Relaxed crystal structures

ScF2 (Fm-3m), no spin, relaxed in r2SCAN:
{"group": "Fm-3m", "cell": {"a": 5.216}, "sites": [["Sc", "4a", 0, 0, 0], ["F", "8c", 0.25, 0.25, 0.25]]}
